Relaxed crystal structures

Th2Tl (I4/mcm), relaxed in PBEsol:
{"group": "I4/mcm", "cell": {"a": 7.683, "c": 6.072}, "sites": [["Th", "8h", 0.1515, 0.6515, 0], ["Tl", "4a", 0, 0, 0.25]]}

AgPb2 (I4/mcm), no spin, relaxed in r2SCAN:
{"group": "I4/mcm", "cell": {"a": 7.338, "c": 5.823}, "sites": [["Ag", "4a", 0, 0, 0.25], ["Pb", "8h", 0.1598, 0.6598, 0]]}

PdPb2 (I4/mcm), no spin, relaxed in r2SCAN:
{"group": "I4/mcm", "cell": {"a": 6.929, "c": 5.906}, "sites": [["Pd", "4a", 0, 0, 0.25], ["Pb", "8h", 0.1637, 0.6637, 0]]}

Ni2B (I4/mcm), relaxed in PBEsol:
{"group": "I4/mcm", "cell": {"a": 4.918, "c": 4.21}, "sites": [["Ni", "8h", 0.1689, 0.6689, 0], ["B", "4a", 0, 0, 0.25]]}

PtPb2 (I4/mcm), relaxed in PBEsol:
{"group": "I4/mcm", "cell": {"a": 6.967, "c": 5.737}, "sites": [["Pt", "4a", 0, 0, 0.25], ["Pb", "8h", 0.1606, 0.6606, 0]]}
